Relaxed surfaces of ZnRhAl3Cu2Ni (R3m)

Miller indices refer to the conventional cell with roughly a = 4.1 Å, c = 20.4 Å. A slab's termination, or an adsorbate's site, needn't be the most stable one. Unless it was free, the lattice is the bulk crystal's, which may come from another functional.

A (0001) slab (12 Al, 8 Cu, 4 Ni, 4 Rh and 4 Zn atoms), relaxed in RPBE with the first 18 atoms held:
32
Lattice="4.2149 0 0 0 7.3004 0 0 0 28.2516" pbc="T T F"
Ni 2.107 1.217 10.594
Ni 0 4.867 10.594
Al 0 2.433 11.478
Al 2.107 6.084 11.478
Cu 0 0 12.363
Cu 2.107 3.65 12.363
Zn 2.107 1.217 13.176
Zn 0 4.867 13.176
Cu 0 2.433 14.126
Cu 2.107 6.084 14.126
Al 0 0 15.019
Al 2.107 3.65 15.019
Rh 2.107 1.217 15.878
Rh 0 4.867 15.878
Al 0 2.433 16.75
Al 2.107 6.084 16.75
Ni 0 0 17.55
Ni 2.107 3.65 17.55
Cu 0 7.299 7.448
Al 2.107 1.294 8.03
Al 0 4.819 8.087
Rh 2.107 6.11 8.906
Rh 0 2.411 8.95
Al 2.107 3.661 9.625
Al 0 7.291 9.868
Al 2.107 1.205 18.354
Al 0 4.829 18.497
Cu 2.107 6.08 19.346
Cu 0 2.285 19.472
Zn 2.107 3.625 20.091
Zn 0 7.109 20.282
Cu 2.107 1.143 20.77

A (0001) slab with H added as an adsorbate (24 Al, 16 Cu, 1 H, 8 Ni, 8 Rh and 8 Zn atoms), relaxed in RPBE with the first 50 atoms held:
65
Lattice="4.2149 7.3004 0 -4.2149 7.3004 0 0 0 28.2516" pbc="T T F"
Cu -2.107 8.443 6.232
Cu 2.107 8.443 6.232
Zn 0 7.109 6.72
Zn 0 14.409 6.72
Zn -2.107 10.926 6.911
Zn 2.107 10.926 6.911
Cu 0 2.285 7.529
Cu 0 9.585 7.529
Cu -2.107 6.08 7.656
Cu 2.107 6.08 7.656
Al 0 4.829 8.504
Al 0 12.13 8.504
Al -2.107 8.505 8.648
Al 2.107 8.505 8.648
Ni 0 0 9.451
Ni -2.107 3.65 9.451
Ni 2.107 3.65 9.451
Ni 0 7.3 9.451
Al 0 2.433 10.252
Al -2.107 6.084 10.252
Al 2.107 6.084 10.252
Al 0 9.734 10.252
Rh 0 4.867 11.124
Rh -2.107 8.517 11.124
Rh 2.107 8.517 11.124
Rh 0 12.167 11.124
Al 0 0 11.983
Al -2.107 3.65 11.983
Al 2.107 3.65 11.983
Al 0 7.3 11.983
Cu 0 2.433 12.876
Cu -2.107 6.084 12.876
Cu 2.107 6.084 12.876
Cu 0 9.734 12.876
Zn 0 4.867 13.826
Zn -2.107 8.517 13.826
Zn 2.107 8.517 13.826
Zn 0 12.167 13.826
Cu 0 0 14.639
Cu -2.107 3.65 14.639
Cu 2.107 3.65 14.639
Cu 0 7.3 14.639
Al 0 2.433 15.523
Al -2.107 6.084 15.523
Al 2.107 6.084 15.523
Al 0 9.734 15.523
Ni 0 4.867 16.407
Ni -2.107 8.517 16.407
Ni 2.107 8.517 16.407
Ni 0 12.167 16.407
Al 0 7.281 17.129
Al 0 14.593 17.118
Al -2.103 10.952 17.333
Al 2.103 10.952 17.333
Rh -2.114 6.09 18.095
Rh 2.114 6.09 18.095
Rh 0 9.695 18.057
Rh 0 2.394 18.16
Al 0 4.877 18.883
Al -2.076 8.537 18.931
Al 2.076 8.537 18.931
Al 0 12.08 18.903
Cu 0 14.522 19.529
Cu 0 7.29 19.568
H 0 3.151 19.665

A (0001) slab with H added as an adsorbate (24 Al, 16 Cu, 1 H, 8 Ni, 8 Rh and 8 Zn atoms), relaxed in RPBE with the first 50 atoms held:
65
Lattice="4.2149 7.3004 0 -4.2149 7.3004 0 0 0 28.2516" pbc="T T F"
Cu 0 7.299 6.198
Cu 0 14.599 6.198
Al 0 4.819 6.837
Al -2.107 8.594 6.78
Al 2.107 8.594 6.78
Al 0 12.119 6.837
Rh 0 2.411 7.7
Rh -2.107 6.11 7.656
Rh 2.107 6.11 7.656
Rh 0 9.711 7.7
Al -2.107 3.661 8.375
Al 2.107 3.661 8.375
Al 0 7.291 8.618
Al 0 14.591 8.618
Ni 0 4.867 9.344
Ni -2.107 8.517 9.344
Ni 2.107 8.517 9.344
Ni 0 12.167 9.344
Al 0 2.433 10.228
Al -2.107 6.084 10.228
Al 2.107 6.084 10.228
Al 0 9.734 10.228
Cu 0 0 11.113
Cu -2.107 3.65 11.113
Cu 2.107 3.65 11.113
Cu 0 7.3 11.113
Zn 0 4.867 11.926
Zn -2.107 8.517 11.926
Zn 2.107 8.517 11.926
Zn 0 12.167 11.926
Cu 0 2.433 12.876
Cu -2.107 6.084 12.876
Cu 2.107 6.084 12.876
Cu 0 9.734 12.876
Al 0 0 13.769
Al -2.107 3.65 13.769
Al 2.107 3.65 13.769
Al 0 7.3 13.769
Rh 0 4.867 14.628
Rh -2.107 8.517 14.628
Rh 2.107 8.517 14.628
Rh 0 12.167 14.628
Al 0 2.433 15.5
Al -2.107 6.084 15.5
Al 2.107 6.084 15.5
Al 0 9.734 15.5
Ni 0 0 16.3
Ni -2.107 3.65 16.3
Ni 2.107 3.65 16.3
Ni 0 7.3 16.3
Al -2.107 8.527 17.126
Al 2.107 8.521 17.087
Al -0.013 4.892 17.255
Al 0.013 12.193 17.255
Cu -0.049 2.388 18.097
Cu -2.107 6.191 18.138
Cu 2.107 6.18 18.096
Cu 0.049 9.689 18.097
Zn -2.107 3.737 18.866
Zn 2.107 3.786 18.867
Zn -0.013 7.255 19.013
Zn 0.013 14.555 19.013
Cu 2.107 8.559 19.511
Cu -2.107 8.673 19.597
H -2.107 10.225 20.318

A (0001) slab with H added as an adsorbate (24 Al, 16 Cu, 1 H, 8 Ni, 8 Rh and 8 Zn atoms), relaxed in RPBE with the first 50 atoms held:
65
Lattice="4.2149 7.3004 0 -4.2149 7.3004 0 0 0 28.2516" pbc="T T F"
Cu -2.107 8.443 6.232
Cu 2.107 8.443 6.232
Zn 0 7.109 6.72
Zn 0 14.409 6.72
Zn -2.107 10.926 6.911
Zn 2.107 10.926 6.911
Cu 0 2.285 7.529
Cu 0 9.585 7.529
Cu -2.107 6.08 7.656
Cu 2.107 6.08 7.656
Al 0 4.829 8.504
Al 0 12.13 8.504
Al -2.107 8.505 8.648
Al 2.107 8.505 8.648
Ni 0 0 9.451
Ni -2.107 3.65 9.451
Ni 2.107 3.65 9.451
Ni 0 7.3 9.451
Al 0 2.433 10.252
Al -2.107 6.084 10.252
Al 2.107 6.084 10.252
Al 0 9.734 10.252
Rh 0 4.867 11.124
Rh -2.107 8.517 11.124
Rh 2.107 8.517 11.124
Rh 0 12.167 11.124
Al 0 0 11.983
Al -2.107 3.65 11.983
Al 2.107 3.65 11.983
Al 0 7.3 11.983
Cu 0 2.433 12.876
Cu -2.107 6.084 12.876
Cu 2.107 6.084 12.876
Cu 0 9.734 12.876
Zn 0 4.867 13.826
Zn -2.107 8.517 13.826
Zn 2.107 8.517 13.826
Zn 0 12.167 13.826
Cu 0 0 14.639
Cu -2.107 3.65 14.639
Cu 2.107 3.65 14.639
Cu 0 7.3 14.639
Al 0 2.433 15.523
Al -2.107 6.084 15.523
Al 2.107 6.084 15.523
Al 0 9.734 15.523
Ni 0 4.867 16.407
Ni -2.107 8.517 16.407
Ni 2.107 8.517 16.407
Ni 0 12.167 16.407
Al -0.001 7.292 17.127
Al -0.002 14.59 17.108
Al -2.109 3.665 17.364
Al 2.103 3.668 17.353
Rh -0.008 9.727 18.047
Rh -0.007 2.406 18.133
Rh -2.12 6.119 18.106
Rh 2.113 6.122 18.114
Al -0.008 4.858 18.884
Al -2.045 8.556 18.913
Al 2.043 8.569 18.917
Al -0.001 12.115 18.9
Cu -0.006 14.579 19.548
Cu -0.002 7.287 19.569
H 0.371 1.811 19.731

A (01-18) slab (12 Al, 8 Cu, 4 Ni, 4 Rh and 4 Zn atoms), relaxed in RPBE with the first 16 atoms held:
32
Lattice="4.2149 0 0 0 11.9637 0 0 0 20.7911" pbc="T T F"
Al 0 3.097 5.926
Al 0 6.039 5.875
Al 0 8.917 5.879
Cu 2.107 10.443 5.94
Zn 0 11.934 5.865
Cu 2.107 1.568 6.026
Rh 2.107 4.521 6.073
Ni 2.107 7.462 6.094
Zn 2.107 8.996 8.042
Al 2.107 0.083 8.127
Rh 0 1.573 8.118
Al 2.107 3.07 8.12
Ni 0 4.525 8.064
Al 2.107 6.029 8.076
Cu 0 7.533 8.088
Cu 0 10.538 8.108
Al 0 0.111 10.239
Ni 2.107 1.554 10.166
Al 0 3.046 10.231
Cu 2.107 4.571 10.209
Zn 0 6.04 10.158
Cu 2.107 7.589 10.247
Rh 2.107 10.554 10.174
Al 0 9.089 10.263
Ni 0 10.599 12.21
Al 2.107 0.049 12.333
Cu 0 1.525 12.339
Cu 0 4.652 12.308
Rh 0 7.629 12.255
Zn 2.107 3.1 12.363
Al 2.107 6.146 12.467
Al 2.107 9.126 12.498

A (01-18) slab with H added as an adsorbate (24 Al, 16 Cu, 1 H, 8 Ni, 8 Rh and 8 Zn atoms), relaxed in RPBE with the first 32 atoms held:
65
Lattice="8.4297 0 0 0 11.9637 0 0 0 20.7911" pbc="T T F"
Al 2.107 6.146 5.826
Al 6.322 6.146 5.826
Al 2.107 9.117 5.787
Al 6.322 9.117 5.787
Al 2.107 0.06 5.925
Al 6.322 0.06 5.925
Zn 2.107 3.103 5.92
Zn 6.322 3.103 5.92
Cu 0 1.541 5.964
Cu 4.215 1.541 5.964
Cu 0 4.645 5.981
Cu 4.215 4.645 5.981
Rh 0 7.629 6.045
Rh 4.215 7.629 6.045
Ni 0 10.595 6.069
Ni 4.215 10.595 6.069
Al 0 0.1 8.048
Al 4.215 0.1 8.048
Al 0 9.077 8.042
Al 4.215 9.077 8.042
Ni 2.107 1.555 8.105
Ni 6.322 1.555 8.105
Al 0 3.059 8.093
Al 4.215 3.059 8.093
Cu 2.107 4.563 8.081
Cu 6.322 4.563 8.081
Zn 0 6.026 8.127
Zn 4.215 6.026 8.127
Cu 2.107 7.568 8.061
Cu 6.322 7.568 8.061
Rh 2.107 10.567 8.051
Rh 6.322 10.567 8.051
Cu 4.211 10.533 10.148
Al 2.106 0.065 10.214
Al 6.321 0.067 10.209
Rh 0.003 1.572 10.154
Rh 4.208 1.575 10.155
Al 2.106 3.069 10.196
Al 6.321 3.058 10.17
Ni 0.01 4.525 10.188
Ni 4.204 4.531 10.182
Al 2.102 6.008 10.187
Al 6.324 5.994 10.205
Cu 4.213 7.484 10.229
Cu 8.426 7.496 10.226
Zn 2.109 8.99 10.244
Zn 6.319 9.013 10.216
Cu 0.002 10.529 10.152
Rh 6.318 4.496 12.206
Rh 2.091 4.602 12.248
Ni 2.106 7.414 12.244
Ni 6.314 7.469 12.173
Cu 2.108 1.581 12.284
Cu 6.319 1.585 12.278
Al 4.194 3.108 12.349
Cu 6.325 10.436 12.349
Al 0.015 3.104 12.353
Al 4.278 6.018 12.41
Al 8.366 6.02 12.406
Al 4.222 8.93 12.387
Al 8.424 8.919 12.397
Cu 2.105 10.412 12.369
Zn 0.003 11.929 12.4
Zn 4.211 11.924 12.4
H 2.451 6.098 13.271

A (01-18) slab with H added as an adsorbate (24 Al, 16 Cu, 1 H, 8 Ni, 8 Rh and 8 Zn atoms), relaxed in RPBE with the first 32 atoms held:
65
Lattice="8.4297 0 0 0 11.9637 0 0 0 20.7911" pbc="T T F"
Al 2.107 6.146 5.826
Al 6.322 6.146 5.826
Al 2.107 9.117 5.787
Al 6.322 9.117 5.787
Al 2.107 0.06 5.925
Al 6.322 0.06 5.925
Zn 2.107 3.103 5.92
Zn 6.322 3.103 5.92
Cu 0 1.541 5.964
Cu 4.215 1.541 5.964
Cu 0 4.645 5.981
Cu 4.215 4.645 5.981
Rh 0 7.629 6.045
Rh 4.215 7.629 6.045
Ni 0 10.595 6.069
Ni 4.215 10.595 6.069
Al 0 0.1 8.048
Al 4.215 0.1 8.048
Al 0 9.077 8.042
Al 4.215 9.077 8.042
Ni 2.107 1.555 8.105
Ni 6.322 1.555 8.105
Al 0 3.059 8.093
Al 4.215 3.059 8.093
Cu 2.107 4.563 8.081
Cu 6.322 4.563 8.081
Zn 0 6.026 8.127
Zn 4.215 6.026 8.127
Cu 2.107 7.568 8.061
Cu 6.322 7.568 8.061
Rh 2.107 10.567 8.051
Rh 6.322 10.567 8.051
Al 2.107 3.064 10.149
Cu 4.216 10.532 10.147
Cu 8.427 10.528 10.145
Al 2.105 0.062 10.198
Al 6.322 0.064 10.205
Rh 0.001 1.586 10.176
Rh 4.21 1.582 10.188
Al 6.321 3.074 10.172
Ni 0.01 4.527 10.174
Ni 4.203 4.53 10.179
Al 2.106 5.994 10.225
Al 6.322 6.012 10.204
Cu 0.008 7.494 10.212
Cu 4.208 7.496 10.211
Zn 2.108 9.011 10.234
Zn 6.323 9.002 10.216
Rh 6.336 4.56 12.213
Ni 2.112 7.444 12.188
Ni 6.328 7.462 12.184
Cu 2.125 1.545 12.277
Cu 6.335 1.557 12.281
Al 4.294 3.113 12.312
Al 8.371 3.106 12.307
Rh 2.132 4.425 12.262
Al 0.021 6.025 12.422
Al 4.209 6.024 12.429
Al 0.014 8.917 12.388
Al 4.214 8.917 12.387
Cu 2.115 10.447 12.365
Cu 6.331 10.395 12.354
Zn 4.241 11.901 12.413
Zn 8.423 11.907 12.401
H 1.693 3.044 13.291

A (01-18) slab with H added as an adsorbate (24 Al, 16 Cu, 1 H, 8 Ni, 8 Rh and 8 Zn atoms), relaxed in RPBE with the first 32 atoms held:
65
Lattice="8.4297 0 0 0 11.9637 0 0 0 20.7911" pbc="T T F"
Al 0 3.097 5.926
Al 4.215 3.097 5.926
Al 0 6.039 5.875
Al 4.215 6.039 5.875
Al 0 8.917 5.879
Al 4.215 8.917 5.879
Cu 2.107 10.443 5.94
Cu 6.322 10.443 5.94
Zn 0 11.934 5.865
Zn 4.215 11.934 5.865
Cu 2.107 1.568 6.026
Cu 6.322 1.568 6.026
Rh 2.107 4.521 6.073
Rh 6.322 4.521 6.073
Ni 2.107 7.462 6.094
Ni 6.322 7.462 6.094
Zn 2.107 8.996 8.042
Zn 6.322 8.996 8.042
Al 2.107 0.083 8.127
Al 6.322 0.083 8.127
Rh 0 1.573 8.118
Rh 4.215 1.573 8.118
Al 2.107 3.07 8.12
Al 6.322 3.07 8.12
Ni 0 4.525 8.064
Ni 4.215 4.525 8.064
Al 2.107 6.029 8.076
Al 6.322 6.029 8.076
Cu 0 7.533 8.088
Cu 4.215 7.533 8.088
Cu 0 10.538 8.108
Cu 4.215 10.538 8.108
Zn 4.215 6.03 10.144
Al 0 0.115 10.249
Al 4.215 0.12 10.237
Ni 2.104 1.554 10.165
Ni 6.325 1.554 10.166
Al 0 3.043 10.235
Al 4.214 3.045 10.23
Cu 2.102 4.565 10.209
Cu 6.326 4.563 10.209
Zn -0.001 6.047 10.173
Cu 2.106 7.587 10.234
Cu 6.324 7.585 10.237
Al 4.216 9.09 10.248
Al 8.428 9.084 10.221
Rh 2.102 10.55 10.193
Rh 6.329 10.552 10.201
Rh 4.208 7.608 12.236
Ni 4.209 10.617 12.205
Ni 8.422 10.555 12.231
Al 2.104 0.063 12.336
Al 6.32 0.062 12.345
Cu 4.212 1.529 12.348
Cu 4.212 4.655 12.305
Cu 8.426 4.655 12.324
Rh 8.42 7.716 12.293
Cu 8.427 1.523 12.362
Zn 2.103 3.09 12.363
Zn 6.322 3.09 12.364
Al 2.092 6.16 12.46
Al 6.331 6.161 12.464
Al 2.178 9.127 12.453
Al 6.247 9.122 12.457
H 0.262 9.196 13.28

A (11-20) slab (12 Al, 8 Cu, 4 Ni, 4 Rh and 4 Zn atoms), relaxed in RPBE:
32
Lattice="7.3004 0 0 2.4335 6.9558 0 0 0 20.6623" pbc="T T F"
Zn 7.269 0.039 7
Al 2.38 1.905 7.087
Al 7.348 5.248 7.143
Cu 4.808 0.928 7.154
Rh 7.267 2.716 7.228
Al 4.849 3.581 7.172
Cu 4.879 6.199 7.154
Ni 2.456 4.425 7.322
Al 6.076 1.84 9.211
Al 8.49 3.548 9.25
Cu 1.246 0.934 9.296
Rh 3.631 2.653 9.336
Ni 6.064 4.374 9.346
Al 3.695 5.241 9.261
Cu 8.586 6.132 9.292
Zn 6.127 6.931 9.254
Rh 7.281 2.653 11.326
Ni 2.414 4.374 11.316
Cu 4.896 0.934 11.366
Al 4.84 3.548 11.413
Al 7.345 5.241 11.402
Cu 4.936 6.132 11.371
Zn 2.477 6.931 11.409
Al 2.426 1.84 11.451
Ni 6.106 4.425 13.34
Rh 3.617 2.716 13.434
Cu 1.158 0.928 13.508
Al 8.499 3.581 13.49
Al 3.697 5.248 13.52
Cu 8.529 6.199 13.508
Al 6.031 1.905 13.575
Zn 3.618 0.039 13.663

A (11-20) slab with H added as an adsorbate (12 Al, 8 Cu, 1 H, 4 Ni, 4 Rh and 4 Zn atoms), relaxed in RPBE with the first 16 atoms held:
33
Lattice="7.3004 0 0 2.4335 6.9558 0 0 0 20.6623" pbc="T T F"
Zn 7.269 0.039 5.75
Al 2.38 1.905 5.837
Cu 4.808 0.928 5.904
Al 4.849 3.581 5.922
Al 7.348 5.248 5.893
Cu 4.879 6.199 5.904
Rh 7.267 2.716 5.978
Ni 2.456 4.425 6.072
Cu 1.246 0.934 8.046
Al 6.076 1.84 7.961
Al 8.49 3.548 8
Al 3.695 5.241 8.011
Cu 8.586 6.132 8.042
Zn 6.127 6.931 8.004
Rh 3.631 2.653 8.086
Ni 6.064 4.374 8.096
Cu 4.893 0.922 10.119
Rh 7.285 2.641 10.088
Al 4.849 3.547 10.142
Ni 2.418 4.37 10.099
Cu 4.95 6.142 10.138
Al 2.442 1.847 10.22
Al 7.336 5.217 10.178
Zn 2.48 6.929 10.16
Rh 3.697 2.765 12.232
Ni 6.07 4.357 12.152
Al 3.677 5.289 12.232
Cu 1.206 0.927 12.286
Al 6.096 1.808 12.289
Al 8.519 3.543 12.27
Cu 8.512 6.141 12.29
Zn 3.638 0.022 12.424
H 5.189 3.295 13.198

A (11-20) slab with H added as an adsorbate (12 Al, 8 Cu, 1 H, 4 Ni, 4 Rh and 4 Zn atoms), relaxed in RPBE with the first 16 atoms held:
33
Lattice="7.3004 0 0 2.4335 6.9558 0 0 0 20.6623" pbc="T T F"
Zn 7.269 0.039 5.75
Al 2.38 1.905 5.837
Cu 4.808 0.928 5.904
Al 4.849 3.581 5.922
Al 7.348 5.248 5.893
Cu 4.879 6.199 5.904
Rh 7.267 2.716 5.978
Ni 2.456 4.425 6.072
Cu 1.246 0.934 8.046
Al 6.076 1.84 7.961
Al 8.49 3.548 8
Al 3.695 5.241 8.011
Cu 8.586 6.132 8.042
Zn 6.127 6.931 8.004
Rh 3.631 2.653 8.086
Ni 6.064 4.374 8.096
Cu 4.889 0.924 10.119
Rh 7.288 2.651 10.099
Al 4.849 3.54 10.14
Ni 2.423 4.378 10.094
Cu 4.937 6.131 10.129
Al 2.441 1.851 10.216
Al 7.338 5.227 10.175
Zn 2.468 6.941 10.161
Ni 6.075 4.358 12.146
Rh 3.707 2.75 12.235
Al 3.671 5.293 12.224
Cu 1.209 0.926 12.284
Al 6.085 1.82 12.302
Al 8.516 3.548 12.278
Cu 8.517 6.142 12.296
Zn 3.645 0.033 12.414
H 4.8 3.896 13.18

A (11-20) slab with H added as an adsorbate (12 Al, 8 Cu, 1 H, 4 Ni, 4 Rh and 4 Zn atoms), relaxed in RPBE with the first 16 atoms held:
33
Lattice="7.3004 0 0 2.4335 6.9558 0 0 0 20.6623" pbc="T T F"
Zn 7.269 0.039 5.75
Al 2.38 1.905 5.837
Cu 4.808 0.928 5.904
Al 4.849 3.581 5.922
Al 7.348 5.248 5.893
Cu 4.879 6.199 5.904
Rh 7.267 2.716 5.978
Ni 2.456 4.425 6.072
Cu 1.246 0.934 8.046
Al 6.076 1.84 7.961
Al 8.49 3.548 8
Al 3.695 5.241 8.011
Cu 8.586 6.132 8.042
Zn 6.127 6.931 8.004
Rh 3.631 2.653 8.086
Ni 6.064 4.374 8.096
Cu 4.905 0.917 10.137
Rh 7.297 2.646 10.091
Ni 2.423 4.359 10.114
Al 7.353 5.222 10.107
Cu 4.947 6.11 10.137
Al 2.44 1.819 10.203
Al 4.865 3.538 10.177
Zn 2.477 6.915 10.16
Ni 6.205 4.454 12.139
Rh 3.649 2.699 12.197
Al 1.235 3.483 12.249
Cu 1.118 0.879 12.28
Al 6.049 1.879 12.329
Al 3.739 5.223 12.28
Cu 8.533 6.159 12.276
Zn 3.579 0.069 12.382
H 7.497 4.808 13.149

A (11-20) slab with H added as an adsorbate (12 Al, 8 Cu, 1 H, 4 Ni, 4 Rh and 4 Zn atoms), relaxed in RPBE with the first 16 atoms held:
33
Lattice="7.3004 0 0 2.4335 6.9558 0 0 0 20.6623" pbc="T T F"
Zn 7.269 0.039 5.75
Al 2.38 1.905 5.837
Cu 4.808 0.928 5.904
Al 4.849 3.581 5.922
Al 7.348 5.248 5.893
Cu 4.879 6.199 5.904
Rh 7.267 2.716 5.978
Ni 2.456 4.425 6.072
Cu 1.246 0.934 8.046
Al 6.076 1.84 7.961
Al 8.49 3.548 8
Al 3.695 5.241 8.011
Cu 8.586 6.132 8.042
Zn 6.127 6.931 8.004
Rh 3.631 2.653 8.086
Ni 6.064 4.374 8.096
Cu 4.888 0.948 10.14
Rh 7.267 2.664 10.093
Ni 2.421 4.363 10.112
Al 7.347 5.246 10.132
Cu 4.926 6.147 10.098
Al 2.415 1.847 10.23
Al 4.84 3.566 10.157
Zn 2.472 6.942 10.153
Ni 6.113 4.49 12.072
Rh 3.658 2.79 12.243
Cu 8.481 6.215 12.242
Cu 1.09 0.958 12.303
Al 6.037 1.94 12.336
Al 8.497 3.597 12.282
Al 3.67 5.305 12.26
Zn 3.551 0.066 12.37
H 4.566 2.272 13.558
